Relaxed surfaces of Mn4CuNi6Ge6 (Im-3m)

Miller indices refer to the conventional cell with roughly a = 7.7 Å. A slab's termination, or an adsorbate's site, needn't be the most stable one. Unless it was free, the lattice is the bulk crystal's, which may come from another functional.

A (111) slab (4 Cu, 24 Ge, 16 Mn and 24 Ni atoms, net moment 0.4 μB), relaxed in RPBE with the first 34 atoms held:
68
Lattice="11.0495 0 0 5.4983 9.5844 0 0 0 22.4783" pbc="T T F"
Ge 5.525 1.178 9.397
Ge 3.771 4.206 9.397
Ge 7.259 4.205 9.4
Mn 2.762 1.6 9.695
Mn 8.287 1.6 9.695
Ni 9.665 3.994 9.698
Ni 12.424 3.996 9.695
Mn 5.512 6.392 9.695
Ni 8.274 6.396 9.698
Mn 11.036 6.392 9.695
Ni 13.799 6.389 9.693
Ni 9.648 8.788 9.695
Ni 12.408 8.79 9.693
Ge 11.05 2.022 9.993
Ge 7.252 8.578 9.993
Ge 14.813 8.58 9.991
Cu 5.525 3.2 10.824
Ge 11.05 4.378 11.655
Ge 9.295 7.406 11.655
Ge 12.784 7.404 11.657
Ni 2.776 0.004 11.95
Ni 1.385 2.406 11.95
Mn 0.013 0.008 11.952
Mn 5.538 0.008 11.952
Ni 8.3 0.011 11.955
Ni 9.675 2.404 11.952
Mn 2.762 4.8 11.952
Mn 8.287 4.8 11.952
Ni 4.14 7.194 11.955
Ni 6.899 7.196 11.952
Ge 3.79 2.195 12.248
Ge 7.279 2.194 12.25
Ge 5.525 5.222 12.25
Cu 11.05 6.4 13.081
Ge 1.853 1.073 6.991
Ge 9.203 1.073 7.01
Ge 5.51 7.449 7.01
Mn 5.525 3.2 7.413
Ni 4.136 0.842 7.533
Ni 6.915 0.842 7.528
Mn 11.058 3.049 7.546
Ni 2.789 3.168 7.533
Ni 8.234 3.162 7.52
Ni 4.171 5.579 7.528
Ni 6.84 5.569 7.52
Mn 8.147 8.075 7.546
Ge 9.303 5.388 7.602
Ge 12.76 5.394 7.588
Mn 13.958 8.085 7.553
Ge 11.028 8.385 7.588
Cu 0.008 0.005 8.407
Ni 4.261 0.836 14.124
Ni 6.818 0.826 14.115
Ge 1.889 1.094 14.102
Ge 9.184 1.09 14.113
Ni 2.845 3.28 14.124
Ni 8.226 3.278 14.115
Mn 11.043 3.306 14.12
Ni 4.109 5.502 14.115
Ni 6.937 5.504 14.115
Ge 5.516 7.424 14.113
Mn 8.362 7.933 14.12
Mn 13.649 7.906 14.111
Mn 5.523 3.199 14.228
Ge 12.853 5.344 14.62
Ge 9.246 5.355 14.623
Ge 11.031 8.489 14.62
Cu 0.017 0.01 15.005

A (111) slab with H added as an adsorbate (4 Cu, 24 Ge, 1 H, 16 Mn and 24 Ni atoms, net moment 0.7 μB), relaxed in RPBE with the first 34 atoms held:
69
Lattice="11.0495 0 0 5.4983 9.5844 0 0 0 22.4783" pbc="T T F"
Ge 1.853 1.073 5.741
Ge 9.203 1.073 5.76
Ge 5.51 7.449 5.76
Mn 5.525 3.2 6.163
Ni 4.136 0.842 6.283
Ni 6.915 0.842 6.278
Mn 11.058 3.049 6.296
Ni 2.789 3.168 6.283
Ni 8.234 3.162 6.27
Ge 12.76 5.394 6.338
Ni 4.171 5.579 6.278
Ni 6.84 5.569 6.27
Mn 8.147 8.075 6.296
Mn 13.958 8.085 6.303
Ge 11.028 8.385 6.338
Ge 9.303 5.388 6.352
Cu 0.008 0.005 7.157
Ge 5.525 1.178 8.147
Ge 3.771 4.206 8.147
Ge 7.259 4.205 8.15
Mn 2.762 1.6 8.445
Mn 8.287 1.6 8.445
Ni 9.665 3.994 8.448
Ni 12.424 3.996 8.445
Mn 5.512 6.392 8.445
Ni 8.274 6.396 8.448
Mn 11.036 6.392 8.445
Ni 13.799 6.389 8.443
Ni 9.648 8.788 8.445
Ni 12.408 8.79 8.443
Ge 11.05 2.022 8.743
Ge 7.252 8.578 8.743
Ge 14.813 8.58 8.741
Cu 5.525 3.2 9.574
Ge 11.039 4.411 10.416
Ge 9.319 7.38 10.416
Ge 12.757 7.389 10.389
Mn 8.307 4.811 10.629
Ni 8.351 0.001 10.738
Ni 12.394 2.369 10.742
Mn 13.744 4.845 10.68
Ni 4.156 7.243 10.738
Mn 11.041 9.511 10.68
Ni 8.222 9.572 10.742
Ni 9.702 2.361 10.751
Ni 6.876 7.24 10.751
Mn 0.008 0.004 10.92
Ge 3.733 2.162 10.887
Ge 7.323 2.167 10.908
Ge 5.524 5.274 10.908
Cu 11.087 6.422 11.984
Mn 5.476 3.171 12.651
Ni 4.25 0.848 12.812
Ni 6.8 0.828 12.801
Ni 2.85 3.264 12.812
Ni 4.102 5.486 12.801
Mn 13.602 7.878 12.845
Ge 1.892 1.096 12.92
Ge 9.156 1.088 12.921
Ni 8.192 3.271 12.859
Mn 11.028 3.302 12.878
Ni 6.913 5.478 12.859
Ge 5.499 7.4 12.921
Mn 8.352 7.923 12.878
Ge 9.252 5.359 13.33
Ge 12.881 5.301 13.408
Ge 11.007 8.536 13.408
H 6.893 3.993 13.645
Cu 0.006 0.004 13.796

A (111) slab with H added as an adsorbate (4 Cu, 24 Ge, 1 H, 16 Mn and 24 Ni atoms, net moment 0.2 μB), relaxed in RPBE with the first 34 atoms held:
69
Lattice="11.0495 0 0 5.4983 9.5844 0 0 0 22.4783" pbc="T T F"
Cu 0.017 0.01 6.224
Ge 12.853 5.344 6.609
Ge 9.246 5.355 6.605
Ge 11.031 8.489 6.609
Mn 5.523 3.199 7
Ni 4.261 0.836 7.105
Ni 6.818 0.826 7.114
Ge 1.889 1.094 7.126
Ge 9.184 1.09 7.116
Ni 2.845 3.28 7.105
Ni 8.226 3.278 7.114
Mn 11.043 3.306 7.108
Ni 4.109 5.502 7.114
Ni 6.937 5.504 7.114
Ge 5.516 7.424 7.116
Mn 8.362 7.933 7.108
Mn 13.649 7.906 7.117
Cu 11.05 6.4 8.147
Ge 3.79 2.195 8.98
Ge 7.279 2.194 8.978
Ge 5.525 5.222 8.978
Mn 0.013 0.008 9.276
Ni 2.776 0.004 9.278
Mn 5.538 0.008 9.276
Ni 8.3 0.011 9.273
Ni 1.385 2.406 9.278
Ni 9.675 2.404 9.276
Mn 2.762 4.8 9.276
Mn 8.287 4.8 9.276
Ni 4.14 7.194 9.273
Ni 6.899 7.196 9.276
Ge 11.05 4.378 9.574
Ge 9.295 7.406 9.574
Ge 12.784 7.404 9.571
Cu 5.522 3.2 10.434
Ge 11.054 1.969 11.236
Ge 7.213 8.602 11.22
Ge 14.869 8.607 11.231
Mn 2.741 1.593 11.49
Mn 8.321 1.571 11.502
Mn 5.503 6.419 11.525
Ni 8.302 6.414 11.542
Ni 9.658 8.74 11.541
Ni 9.686 3.999 11.551
Ni 12.375 4.036 11.551
Ni 13.751 6.417 11.553
Ni 12.411 8.761 11.556
Ge 5.524 1.112 11.767
Ge 3.705 4.244 11.757
Ge 7.32 4.239 11.762
Mn 11.011 6.393 12.013
Cu 5.541 9.566 12.846
Mn 5.465 3.235 13.502
Ni 4.103 0.848 13.65
Ni 6.904 0.895 13.717
Ni 8.189 3.149 13.729
Mn 11.033 3.082 13.677
Ni 2.781 3.173 13.659
Ge 9.229 5.352 13.683
Ge 12.804 5.379 13.712
Ni 4.168 5.58 13.665
Ni 6.809 5.581 13.669
Mn 8.131 8.078 13.661
Mn 13.947 8.103 13.665
Ge 11.034 8.461 13.7
Ge 1.845 1.101 14.233
Ge 9.24 1.06 14.176
Ge 5.484 7.44 14.238
H 6.862 2.404 14.478

A (111) slab with H added as an adsorbate (4 Cu, 24 Ge, 1 H, 16 Mn and 24 Ni atoms, net moment 0.2 μB), relaxed in RPBE with the first 34 atoms held:
69
Lattice="11.0495 0 0 5.4983 9.5844 0 0 0 22.4783" pbc="T T F"
Cu 0.017 0.01 6.224
Ge 12.853 5.344 6.609
Ge 9.246 5.355 6.605
Ge 11.031 8.489 6.609
Mn 5.523 3.199 7
Ni 4.261 0.836 7.105
Ni 6.818 0.826 7.114
Ge 1.889 1.094 7.126
Ge 9.184 1.09 7.116
Ni 2.845 3.28 7.105
Ni 8.226 3.278 7.114
Mn 11.043 3.306 7.108
Ni 4.109 5.502 7.114
Ni 6.937 5.504 7.114
Ge 5.516 7.424 7.116
Mn 8.362 7.933 7.108
Mn 13.649 7.906 7.117
Cu 11.05 6.4 8.147
Ge 3.79 2.195 8.98
Ge 7.279 2.194 8.978
Ge 5.525 5.222 8.978
Mn 0.013 0.008 9.276
Ni 2.776 0.004 9.278
Mn 5.538 0.008 9.276
Ni 8.3 0.011 9.273
Ni 1.385 2.406 9.278
Ni 9.675 2.404 9.276
Mn 2.762 4.8 9.276
Mn 8.287 4.8 9.276
Ni 4.14 7.194 9.273
Ni 6.899 7.196 9.276
Ge 11.05 4.378 9.574
Ge 9.295 7.406 9.574
Ge 12.784 7.404 9.571
Cu 5.522 3.198 10.42
Ge 11.052 1.961 11.233
Ge 7.2 8.611 11.233
Ge 14.869 8.612 11.23
Mn 2.747 1.591 11.49
Mn 8.302 1.59 11.533
Ni 12.388 4.025 11.545
Mn 5.51 6.41 11.533
Ni 13.767 6.405 11.547
Ni 9.656 8.743 11.545
Ni 12.406 8.754 11.547
Ni 9.687 4.001 11.563
Ni 8.29 6.412 11.563
Ge 7.318 4.238 11.727
Mn 11.043 6.396 11.71
Ge 5.523 1.128 11.768
Ge 3.727 4.23 11.768
Cu 0.001 0 12.905
Mn 5.502 3.187 13.592
Ge 9.343 5.411 13.642
Ni 4.131 0.844 13.652
Ni 6.913 0.841 13.666
Mn 11.051 3.038 13.67
Ni 2.788 3.164 13.652
Ni 8.181 3.217 13.742
Ge 12.783 5.382 13.679
Ni 6.861 5.496 13.742
Ni 4.169 5.578 13.666
Mn 8.134 8.074 13.67
Mn 13.977 8.096 13.655
Ge 11.029 8.41 13.679
Ge 1.868 1.082 14.235
Ge 9.178 1.116 14.219
Ge 5.534 7.406 14.219
H 6.954 4.026 14.586

A (111) slab (4 Cu, 24 Ge, 16 Mn and 24 Ni atoms, net moment 0.6 μB), relaxed in RPBE with the first 34 atoms held:
68
Lattice="11.0495 0 0 5.4983 9.5844 0 0 0 22.4783" pbc="T T F"
Ge 1.853 1.073 5.741
Ge 9.203 1.073 5.76
Ge 5.51 7.449 5.76
Mn 5.525 3.2 6.163
Ni 4.136 0.842 6.283
Ni 6.915 0.842 6.278
Mn 11.058 3.049 6.296
Ni 2.789 3.168 6.283
Ni 8.234 3.162 6.27
Ge 12.76 5.394 6.338
Ni 4.171 5.579 6.278
Ni 6.84 5.569 6.27
Mn 8.147 8.075 6.296
Mn 13.958 8.085 6.303
Ge 11.028 8.385 6.338
Ge 9.303 5.388 6.352
Cu 0.008 0.005 7.157
Ge 5.525 1.178 8.147
Ge 3.771 4.206 8.147
Ge 7.259 4.205 8.15
Mn 2.762 1.6 8.445
Mn 8.287 1.6 8.445
Ni 9.665 3.994 8.448
Ni 12.424 3.996 8.445
Mn 5.512 6.392 8.445
Ni 8.274 6.396 8.448
Mn 11.036 6.392 8.445
Ni 13.799 6.389 8.443
Ni 9.648 8.788 8.445
Ni 12.408 8.79 8.443
Ge 11.05 2.022 8.743
Ge 7.252 8.578 8.743
Ge 14.813 8.58 8.741
Cu 5.525 3.2 9.574
Ge 11.048 4.416 10.41
Ge 9.328 7.386 10.41
Ge 12.744 7.381 10.407
Ni 8.347 0.006 10.734
Ni 9.71 2.357 10.74
Ni 12.406 2.37 10.739
Mn 8.335 4.828 10.653
Mn 13.759 4.839 10.676
Ni 4.159 7.237 10.734
Ni 6.876 7.25 10.74
Mn 11.043 9.527 10.676
Ni 8.229 9.581 10.739
Mn 0.011 0.006 10.892
Ge 3.753 2.174 10.901
Ge 7.308 2.182 10.911
Ge 5.529 5.253 10.911
Cu 11.043 6.396 12.043
Ni 4.265 0.857 12.818
Ni 6.817 0.853 12.811
Mn 5.522 3.198 12.849
Ni 2.866 3.274 12.818
Ni 8.213 3.268 12.809
Ni 4.132 5.489 12.811
Ni 6.921 5.498 12.809
Ge 1.902 1.102 12.906
Ge 9.173 1.092 12.911
Mn 11.048 3.342 12.863
Ge 5.512 7.414 12.911
Mn 8.396 7.92 12.863
Mn 13.639 7.899 12.851
Ge 9.19 5.323 13.397
Ge 12.909 5.325 13.405
Ge 11.042 8.548 13.405
Cu 0.019 0.011 13.794

A (111) slab with CH3 added as an adsorbate (1 C, 4 Cu, 24 Ge, 3 H, 16 Mn and 24 Ni atoms, net moment 0.2 μB), relaxed in RPBE with the first 34 atoms held:
72
Lattice="11.0495 0 0 5.4983 9.5844 0 0 0 22.4783" pbc="T T F"
Cu 0.017 0.01 6.224
Ge 12.853 5.344 6.609
Ge 9.246 5.355 6.605
Ge 11.031 8.489 6.609
Mn 5.523 3.199 7
Ni 4.261 0.836 7.105
Ni 6.818 0.826 7.114
Ge 1.889 1.094 7.126
Ge 9.184 1.09 7.116
Ni 2.845 3.28 7.105
Ni 8.226 3.278 7.114
Mn 11.043 3.306 7.108
Ni 4.109 5.502 7.114
Ni 6.937 5.504 7.114
Ge 5.516 7.424 7.116
Mn 8.362 7.933 7.108
Mn 13.649 7.906 7.117
Cu 11.05 6.4 8.147
Ge 3.79 2.195 8.98
Ge 7.279 2.194 8.978
Ge 5.525 5.222 8.978
Mn 0.013 0.008 9.276
Ni 2.776 0.004 9.278
Mn 5.538 0.008 9.276
Ni 8.3 0.011 9.273
Ni 1.385 2.406 9.278
Ni 9.675 2.404 9.276
Mn 2.762 4.8 9.276
Mn 8.287 4.8 9.276
Ni 4.14 7.194 9.273
Ni 6.899 7.196 9.276
Ge 11.05 4.378 9.574
Ge 9.295 7.406 9.574
Ge 12.784 7.404 9.571
Cu 5.535 3.206 10.419
Ge 11.041 1.969 11.225
Ge 7.202 8.597 11.225
Ge 14.869 8.612 11.233
Mn 2.697 1.562 11.521
Mn 8.3 1.599 11.534
Ni 12.387 4.028 11.549
Mn 5.517 6.404 11.534
Ni 13.77 6.4 11.539
Ni 9.657 8.74 11.549
Ni 12.403 8.759 11.539
Ni 9.682 4.006 11.576
Ni 8.293 6.405 11.576
Mn 11.053 6.402 11.606
Ge 5.51 1.138 11.764
Ge 3.729 4.213 11.764
Ge 7.314 4.236 11.774
Cu 0.031 0.018 12.872
Ni 6.92 0.817 13.64
Mn 5.528 3.202 13.614
Ge 9.399 5.444 13.624
Ni 4.152 5.596 13.64
Ni 4.143 0.853 13.656
Mn 11.068 3.005 13.671
Ni 2.801 3.169 13.656
Ge 12.761 5.382 13.668
Mn 8.114 8.105 13.671
Mn 13.947 8.078 13.654
Ge 11.018 8.391 13.668
Ni 8.178 3.238 13.798
Ni 6.878 5.483 13.798
Ge 9.192 1.092 14.182
Ge 5.521 7.43 14.182
Ge 1.881 1.089 14.274
C 6.933 4.015 15.397
H 6.038 3.497 15.794
H 7.81 3.506 15.852
H 6.928 5.029 15.853

A (111) slab with CH3 added as an adsorbate (1 C, 4 Cu, 24 Ge, 3 H, 16 Mn and 24 Ni atoms, net moment 0.5 μB), relaxed in RPBE with the first 34 atoms held:
72
Lattice="11.0495 0 0 5.4983 9.5844 0 0 0 22.4783" pbc="T T F"
Ge 1.853 1.073 5.741
Ge 9.203 1.073 5.76
Ge 5.51 7.449 5.76
Mn 5.525 3.2 6.163
Ni 4.136 0.842 6.283
Ni 6.915 0.842 6.278
Mn 11.058 3.049 6.296
Ni 2.789 3.168 6.283
Ni 8.234 3.162 6.27
Ge 12.76 5.394 6.338
Ni 4.171 5.579 6.278
Ni 6.84 5.569 6.27
Mn 8.147 8.075 6.296
Mn 13.958 8.085 6.303
Ge 11.028 8.385 6.338
Ge 9.303 5.388 6.352
Cu 0.008 0.005 7.157
Ge 5.525 1.178 8.147
Ge 3.771 4.206 8.147
Ge 7.259 4.205 8.15
Mn 2.762 1.6 8.445
Mn 8.287 1.6 8.445
Ni 9.665 3.994 8.448
Ni 12.424 3.996 8.445
Mn 5.512 6.392 8.445
Ni 8.274 6.396 8.448
Mn 11.036 6.392 8.445
Ni 13.799 6.389 8.443
Ni 9.648 8.788 8.445
Ni 12.408 8.79 8.443
Ge 11.05 2.022 8.743
Ge 7.252 8.578 8.743
Ge 14.813 8.58 8.741
Cu 5.525 3.2 9.574
Ge 11.059 4.419 10.398
Ge 9.336 7.394 10.398
Ge 12.746 7.382 10.415
Ni 8.345 0.007 10.726
Ni 9.723 2.356 10.742
Mn 8.368 4.847 10.671
Mn 13.783 4.807 10.681
Ni 4.159 7.235 10.726
Ni 6.881 7.261 10.742
Mn 11.029 9.563 10.681
Ni 2.755 0.003 10.752
Ni 1.373 2.388 10.753
Mn 16.543 9.582 10.824
Ge 3.752 2.173 10.915
Ge 7.326 2.195 10.905
Ge 5.549 5.262 10.905
Cu 11.024 6.385 12.014
Mn 5.525 3.2 12.737
Ni 6.828 0.823 12.776
Ge 1.792 1.038 12.815
Ni 8.208 3.28 12.808
Ni 4.111 5.513 12.776
Ni 6.929 5.488 12.808
Ge 9.177 1.12 12.914
Mn 11.033 3.392 12.855
Ge 5.537 7.403 12.914
Mn 8.432 7.882 12.855
Mn 13.694 7.932 12.856
Ni 4.221 0.94 12.953
Ni 2.916 3.194 12.954
Ge 12.896 5.316 13.348
Ge 11.027 8.541 13.348
Ge 9.192 5.324 13.444
Cu 16.499 9.556 13.835
C 4.2 2.433 14.553
H 5.104 2.956 14.924
H 4.214 1.423 15.015
H 3.332 2.947 15.015

A (111) slab with CH3 added as an adsorbate (1 C, 4 Cu, 24 Ge, 3 H, 16 Mn and 24 Ni atoms, net moment 0.3 μB), relaxed in RPBE with the first 34 atoms held:
72
Lattice="11.0495 0 0 5.4983 9.5844 0 0 0 22.4783" pbc="T T F"
Cu 0.017 0.01 6.224
Ge 12.853 5.344 6.609
Ge 9.246 5.355 6.605
Ge 11.031 8.489 6.609
Mn 5.523 3.199 7
Ni 4.261 0.836 7.105
Ni 6.818 0.826 7.114
Ge 1.889 1.094 7.126
Ge 9.184 1.09 7.116
Ni 2.845 3.28 7.105
Ni 8.226 3.278 7.114
Mn 11.043 3.306 7.108
Ni 4.109 5.502 7.114
Ni 6.937 5.504 7.114
Ge 5.516 7.424 7.116
Mn 8.362 7.933 7.108
Mn 13.649 7.906 7.117
Cu 11.05 6.4 8.147
Ge 3.79 2.195 8.98
Ge 7.279 2.194 8.978
Ge 5.525 5.222 8.978
Mn 0.013 0.008 9.276
Ni 2.776 0.004 9.278
Mn 5.538 0.008 9.276
Ni 8.3 0.011 9.273
Ni 1.385 2.406 9.278
Ni 9.675 2.404 9.276
Mn 2.762 4.8 9.276
Mn 8.287 4.8 9.276
Ni 4.14 7.194 9.273
Ni 6.899 7.196 9.276
Ge 11.05 4.378 9.574
Ge 9.295 7.406 9.574
Ge 12.784 7.404 9.571
Cu 5.528 3.202 10.416
Ge 11.053 1.968 11.229
Ge 7.207 8.609 11.229
Ge 14.864 8.609 11.228
Mn 2.757 1.597 11.484
Mn 8.307 1.578 11.521
Ni 9.688 4.009 11.539
Ni 12.407 4.021 11.534
Mn 5.502 6.421 11.521
Ni 8.299 6.408 11.539
Ni 13.77 6.397 11.538
Ni 9.662 8.761 11.534
Ni 12.401 8.761 11.538
Ge 5.529 1.162 11.786
Ge 3.759 4.218 11.786
Ge 7.288 4.221 11.781
Mn 11.024 6.385 11.925
Cu 0.006 0.003 12.871
Ni 4.126 0.841 13.65
Ni 2.783 3.16 13.65
Ni 6.918 0.848 13.663
Mn 11.052 3.047 13.663
Ni 8.23 3.15 13.671
Ge 9.258 5.362 13.663
Ge 12.799 5.377 13.673
Ni 4.178 5.579 13.663
Ni 6.827 5.571 13.671
Mn 8.142 8.071 13.663
Mn 13.966 8.089 13.656
Ge 11.032 8.426 13.673
Mn 5.525 3.2 13.989
Ge 1.86 1.077 14.223
Ge 9.194 1.074 14.223
Ge 5.507 7.44 14.223
C 5.576 3.227 16.016
H 5.606 2.184 16.36
H 4.658 3.722 16.362
H 6.463 3.773 16.361

A (111) slab (4 Cu, 24 Ge, 16 Mn and 24 Ni atoms, net moment 0.2 μB), relaxed in RPBE with the first 34 atoms held:
68
Lattice="11.0495 0 0 5.4983 9.5844 0 0 0 22.4783" pbc="T T F"
Cu 0.017 0.01 6.224
Ge 12.853 5.344 6.609
Ge 9.246 5.355 6.605
Ge 11.031 8.489 6.609
Mn 5.523 3.199 7
Ni 4.261 0.836 7.105
Ni 6.818 0.826 7.114
Ge 1.889 1.094 7.126
Ge 9.184 1.09 7.116
Ni 2.845 3.28 7.105
Ni 8.226 3.278 7.114
Mn 11.043 3.306 7.108
Ni 4.109 5.502 7.114
Ni 6.937 5.504 7.114
Ge 5.516 7.424 7.116
Mn 8.362 7.933 7.108
Mn 13.649 7.906 7.117
Cu 11.05 6.4 8.147
Ge 3.79 2.195 8.98
Ge 7.279 2.194 8.978
Ge 5.525 5.222 8.978
Mn 0.013 0.008 9.276
Ni 2.776 0.004 9.278
Mn 5.538 0.008 9.276
Ni 8.3 0.011 9.273
Ni 1.385 2.406 9.278
Ni 9.675 2.404 9.276
Mn 2.762 4.8 9.276
Mn 8.287 4.8 9.276
Ni 4.14 7.194 9.273
Ni 6.899 7.196 9.276
Ge 11.05 4.378 9.574
Ge 9.295 7.406 9.574
Ge 12.784 7.404 9.571
Cu 5.525 3.2 10.414
Ge 11.052 1.968 11.233
Ge 7.206 8.607 11.233
Ge 14.865 8.61 11.232
Mn 2.738 1.586 11.496
Mn 8.323 1.569 11.528
Ni 9.694 4.014 11.547
Ni 12.395 4.028 11.544
Mn 5.503 6.439 11.528
Ni 8.306 6.412 11.547
Ni 13.763 6.402 11.546
Ni 9.662 8.747 11.544
Ni 12.402 8.752 11.546
Ge 5.526 1.137 11.766
Ge 3.736 4.228 11.766
Ge 7.304 4.231 11.758
Mn 11.026 6.386 11.899
Cu 0.008 0.005 12.893
Ni 4.139 0.856 13.655
Ni 6.906 0.861 13.668
Mn 11.055 3.044 13.67
Ni 2.802 3.164 13.656
Mn 5.524 3.199 13.677
Ni 8.212 3.155 13.672
Ge 9.252 5.359 13.68
Ge 12.806 5.374 13.692
Ni 4.184 5.562 13.668
Ni 6.823 5.554 13.673
Mn 8.141 8.074 13.67
Mn 13.965 8.089 13.663
Ge 11.033 8.434 13.691
Ge 1.872 1.084 14.233
Ge 9.18 1.082 14.234
Ge 5.506 7.425 14.234
